Relaxed crystal structures

EuRhSi3 (I4mm), relaxed in r2SCAN:
{"group": "I4mm", "cell": {"a": 4.199, "c": 9.886}, "sites": [["Eu", "2a", 0, 0, 0], ["Rh", "2a", 0, 0, 0.347], ["Si", "2a", 0, 0, 0.5868], ["Si", "4b", 0, 0.5, 0.2383]]}

EuRh2Si2 (I4/mmm), relaxed in r2SCAN:
{"group": "I4/mmm", "cell": {"a": 4.09, "c": 10.213}, "sites": [["Eu", "2a", 0, 0, 0], ["Rh", "4d", 0, 0.5, 0.25], ["Si", "4e", 0, 0, 0.3709]]}

SrRh2Si2 (I4/mmm), relaxed in r2SCAN:
{"group": "I4/mmm", "cell": {"a": 4.116, "c": 10.608}, "sites": [["Sr", "2a", 0, 0, 0], ["Rh", "4d", 0, 0.5, 0.25], ["Si", "4e", 0, 0, 0.3632]]}

Eu2RhH5 (I4mm), relaxed in r2SCAN:
{"group": "I4mm", "cell": {"a": 5.222, "c": 7.599}, "sites": [["Eu", "4b", 0, 0.5, 0.25], ["Rh", "2a", 0, 0, 0.0075], ["H", "8c", 0.2274, 0.2274, -0.0046], ["H", "2a", 0, 0, 0.246]]}

EuRh2B2 (I4/mmm), relaxed in PBE:
{"group": "I4/mmm", "cell": {"a": 3.871, "c": 10.201}, "sites": [["Eu", "2a", 0, 0, 0], ["Rh", "4d", 0, 0.5, 0.25], ["B", "4e", 0, 0, 0.3348]]}

EuRh2Be2 (I4/mmm), relaxed in PBE:
{"group": "I4/mmm", "cell": {"a": 3.982, "c": 9.767}, "sites": [["Eu", "2a", 0, 0, 0], ["Be", "4d", 0, 0.5, 0.25], ["Rh", "4e", 0, 0, 0.3629]]}

EuRh2As2 (I4/mmm), relaxed in r2SCAN:
{"group": "I4/mmm", "cell": {"a": 4.018, "c": 11.827}, "sites": [["Eu", "2a", 0, 0, 0], ["Rh", "4d", 0, 0.5, 0.25], ["As", "4e", 0, 0, 0.3682]]}

EuRh2Be2 (I4/mmm), relaxed in PBE:
{"group": "I4/mmm", "cell": {"a": 4.17, "c": 9.284}, "sites": [["Eu", "2a", 0, 0, 0], ["Rh", "4d", 0, 0.5, 0.25], ["Be", "4e", 0, 0, 0.3391]]}

EuRh2Be2 (I4/mmm), relaxed in r2SCAN:
{"group": "I4/mmm", "cell": {"a": 4.162, "c": 9.331}, "sites": [["Eu", "2a", 0, 0, 0], ["Rh", "4d", 0, 0.5, 0.25], ["Be", "4e", 0, 0, 0.3338]]}

EuRh2Be3 (P6/mmm), relaxed in PBE:
{"group": "P6/mmm", "cell": {"a": 5.378, "c": 3.425}, "sites": [["Eu", "1a", 0, 0, 0], ["Rh", "2c", "1/3", "2/3", 0], ["Be", "3g", 0.5, 0, 0.5]]}

EuRhSi (P4/nmm), relaxed in r2SCAN:
{"group": "P4/nmm", "origin": 2, "cell": {"a": 4.092, "c": 7.297}, "sites": [["Rh", "2a", 0.75, 0.25, 0], ["Si", "2c", 0.25, 0.25, 0.1729], ["Eu", "2c", 0.25, 0.25, 0.6582]]}

EuRhB (P4/nmm), relaxed in r2SCAN:
{"group": "P4/nmm", "origin": 2, "cell": {"a": 3.847, "c": 7.985}, "sites": [["Rh", "2a", 0.75, 0.25, 0], ["B", "2c", 0.25, 0.25, 0.1128], ["Eu", "2c", 0.25, 0.25, 0.6879]]}

EuRhB (I4/mmm), relaxed in PBE:
{"group": "I4/mmm", "cell": {"a": 3.912, "c": 15.871}, "sites": [["Rh", "4c", 0, 0.5, 0], ["B", "4e", 0, 0, 0.0608], ["Eu", "4e", 0, 0, 0.3532]]}

Eu2RhSi3 (Pmm2), relaxed in r2SCAN:
{"group": "Pmm2", "cell": {"a": 3.948, "b": 4.457, "c": 7.271}, "sites": [["Eu", "1a", 0, 0, 0], ["Eu", "1c", 0.5, 0, 0.4936], ["Rh", "1b", 0, 0.5, 0.3317], ["Si", "1b", 0, 0.5, 0.6586], ["Si", "1d", 0.5, 0.5, 0.8397], ["Si", "1d", 0.5, 0.5, 0.1662]]}
